Relaxed structures: YRu2Ga2B

One point defect at a time was put into YRu2Ga2B: Ga vacancy; B-on-Ga antisite; Ru-on-Ga antisite. The perfect cell has 24 atoms. Its lattice was held, and the atoms relaxed.

YRu2Ga2B (P4/mmm), relaxed in r2SCAN+D3(BJ)+SOC:
{"group": "P4/mmm", "cell": {"a": 4.143, "c": 5.382}, "sites": [["B", "1b", 0, 0, 0.5], ["Ga", "2h", 0.5, 0.5, 0.2277], ["Ru", "2e", 0, 0.5, 0.5], ["Y", "1a", 0, 0, 0]]}

A neutral Ga vacancy in YRu2Ga2B (P4/mmm), 24-atom cell, relaxed in r2SCAN:
{"group": "I4mm", "cell": {"a": 8.316, "c": 10.82}, "sites": [["B", "8c", 0.2471, 0.2471, 0.4937], ["Ga", "2a", 0, 0, 0.1412], ["Ga", "2a", 0, 0, 0.6315], ["Ga", "2a", 0, 0, 0.8639], ["Ga", "4b", 0, 0.5, 0.1365], ["Ga", "4b", 0, 0.5, 0.3674], ["Ru", "8d", 0, 0.2485, 0.0007], ["Ru", "8d", 0, 0.2523, 0.5064], ["Y", "8c", 0.2487, 0.2487, 0.7472]]}

A neutral Ga vacancy in YRu2Ga2B (P4/mmm), 24-atom cell, relaxed in PBEsol:
{"group": "I4mm", "cell": {"a": 8.271, "c": 10.757}, "sites": [["B", "8c", 0.2476, 0.2476, 0.4937], ["Ga", "2a", 0, 0, 0.1449], ["Ga", "2a", 0, 0, 0.6319], ["Ga", "2a", 0, 0, 0.8634], ["Ga", "4b", 0, 0.5, 0.1367], ["Ga", "4b", 0, 0.5, 0.3667], ["Ru", "8d", 0, 0.2482, 0.0013], ["Ru", "8d", 0, 0.2517, 0.5051], ["Y", "8c", 0.2486, 0.2486, 0.7473]]}

A neutral Ga vacancy in YRu2Ga2B (P4/mmm), 24-atom cell, relaxed in r2SCAN+D3(BJ)+SOC:
{"group": "I4mm", "cell": {"a": 8.286, "c": 10.764}, "sites": [["B", "8c", 0.2472, 0.2472, 0.4937], ["Ga", "2a", 0, 0, 0.1431], ["Ga", "2a", 0, 0, 0.6319], ["Ga", "2a", 0, 0, 0.8635], ["Ga", "4b", 0, 0.5, 0.1366], ["Ga", "4b", 0, 0.5, 0.3669], ["Ru", "8d", 0, 0.2484, 0.0009], ["Ru", "8d", 0, 0.252, 0.5057], ["Y", "8c", 0.2491, 0.2491, 0.7473]]}

A neutral B-on-Ga antisite in YRu2Ga2B (P4/mmm), 24-atom cell, relaxed in r2SCAN:
{"group": "I4mm", "cell": {"a": 8.316, "c": 10.82}, "sites": [["B", "2a", 0, 0, 0.393], ["B", "8c", 0.25, 0.25, 0.005], ["Ga", "2a", 0, 0, 0.1438], ["Ga", "2a", 0, 0, 0.634], ["Ga", "2a", 0, 0, 0.8612], ["Ga", "4b", 0, 0.5, 0.1302], ["Ga", "4b", 0, 0.5, 0.3602], ["Ru", "8d", 0, 0.2418, 0.4863], ["Ru", "8d", 0, 0.2499, 0.9998], ["Y", "8c", 0.24, 0.24, 0.2558]]}

A neutral B-on-Ga antisite in YRu2Ga2B (P4/mmm), 24-atom cell, relaxed in PBEsol:
{"group": "I4mm", "cell": {"a": 8.271, "c": 10.757}, "sites": [["B", "2a", 0, 0, 0.3882], ["B", "8c", 0.2499, 0.2499, 0.5063], ["Ga", "2a", 0, 0, 0.147], ["Ga", "2a", 0, 0, 0.6338], ["Ga", "2a", 0, 0, 0.8608], ["Ga", "4b", 0, 0.5, 0.1303], ["Ga", "4b", 0, 0.5, 0.3596], ["Ru", "8d", 0, 0.2415, 0.4852], ["Ru", "8d", 0, 0.2494, 0.9999], ["Y", "8c", 0.2405, 0.2405, 0.2563]]}

A neutral B-on-Ga antisite in YRu2Ga2B (P4/mmm), 24-atom cell, relaxed in r2SCAN+D3(BJ)+SOC:
{"group": "I4mm", "cell": {"a": 8.286, "c": 10.764}, "sites": [["B", "2a", 0, 0, 0.3894], ["B", "8c", 0.25, 0.25, 0.005], ["Ga", "2a", 0, 0, 0.1459], ["Ga", "2a", 0, 0, 0.6341], ["Ga", "2a", 0, 0, 0.8611], ["Ga", "4b", 0, 0.5, 0.1306], ["Ga", "4b", 0, 0.5, 0.36], ["Ru", "8d", 0, 0.2418, 0.4862], ["Ru", "8d", 0, 0.2496, 0.0002], ["Y", "8c", 0.2408, 0.2408, 0.2556]]}

A neutral Ru-on-Ga antisite in YRu2Ga2B (P4/mmm), 24-atom cell, relaxed in r2SCAN:
{"group": "I4mm", "cell": {"a": 8.316, "c": 10.82}, "sites": [["B", "8c", 0.2497, 0.2497, 0.0048], ["Ga", "2a", 0, 0, 0.1359], ["Ga", "2a", 0, 0, 0.6326], ["Ga", "2a", 0, 0, 0.8614], ["Ga", "4b", 0, 0.5, 0.1347], ["Ga", "4b", 0, 0.5, 0.3636], ["Ru", "2a", 0, 0, 0.3533], ["Ru", "8d", 0, 0.2499, 0.9963], ["Ru", "8d", 0, 0.2517, 0.4991], ["Y", "8c", 0.2433, 0.2433, 0.2548]]}

A neutral Ru-on-Ga antisite in YRu2Ga2B (P4/mmm), 24-atom cell, relaxed in PBEsol:
{"group": "I4mm", "cell": {"a": 8.271, "c": 10.757}, "sites": [["B", "8c", 0.2496, 0.2496, 0.0058], ["Ga", "2a", 0, 0, 0.1359], ["Ga", "2a", 0, 0, 0.633], ["Ga", "2a", 0, 0, 0.8604], ["Ga", "4b", 0, 0.5, 0.1349], ["Ga", "4b", 0, 0.5, 0.3624], ["Ru", "2a", 0, 0, 0.3538], ["Ru", "8d", 0, 0.25, 0.9965], ["Ru", "8d", 0, 0.2513, 0.498], ["Y", "8c", 0.2434, 0.2434, 0.2553]]}

A neutral Ru-on-Ga antisite in YRu2Ga2B (P4/mmm), 24-atom cell, relaxed in r2SCAN+D3(BJ)+SOC:
{"group": "I4mm", "cell": {"a": 8.286, "c": 10.764}, "sites": [["B", "8c", 0.2497, 0.2497, 0.0048], ["Ga", "2a", 0, 0, 0.1358], ["Ga", "2a", 0, 0, 0.6332], ["Ga", "2a", 0, 0, 0.8609], ["Ga", "4b", 0, 0.5, 0.1351], ["Ga", "4b", 0, 0.5, 0.3632], ["Ru", "2a", 0, 0, 0.3533], ["Ru", "8d", 0, 0.2499, 0.9963], ["Ru", "8d", 0, 0.2517, 0.4993], ["Y", "8c", 0.2437, 0.2437, 0.2547]]}
